Relaxed crystal structures

CaMn4Fe3O12 (Im-3), relaxed in r2SCAN+U:
{"group": "Im-3", "cell": {"a": 7.348}, "sites": [["Ca", "2a", 0, 0, 0], ["Fe", "6b", 0, 0.5, 0.5], ["Mn", "8c", 0.25, 0.25, 0.25], ["O", "24g", 0, 0.1799, 0.3087]]}

CdMn4Fe3O12 (Im-3), relaxed in r2SCAN:
{"group": "Im-3", "cell": {"a": 7.301}, "sites": [["Cd", "2a", 0, 0, 0], ["Fe", "6b", 0, 0.5, 0.5], ["Mn", "8c", 0.25, 0.25, 0.25], ["O", "24g", 0, 0.1868, 0.3044]]}
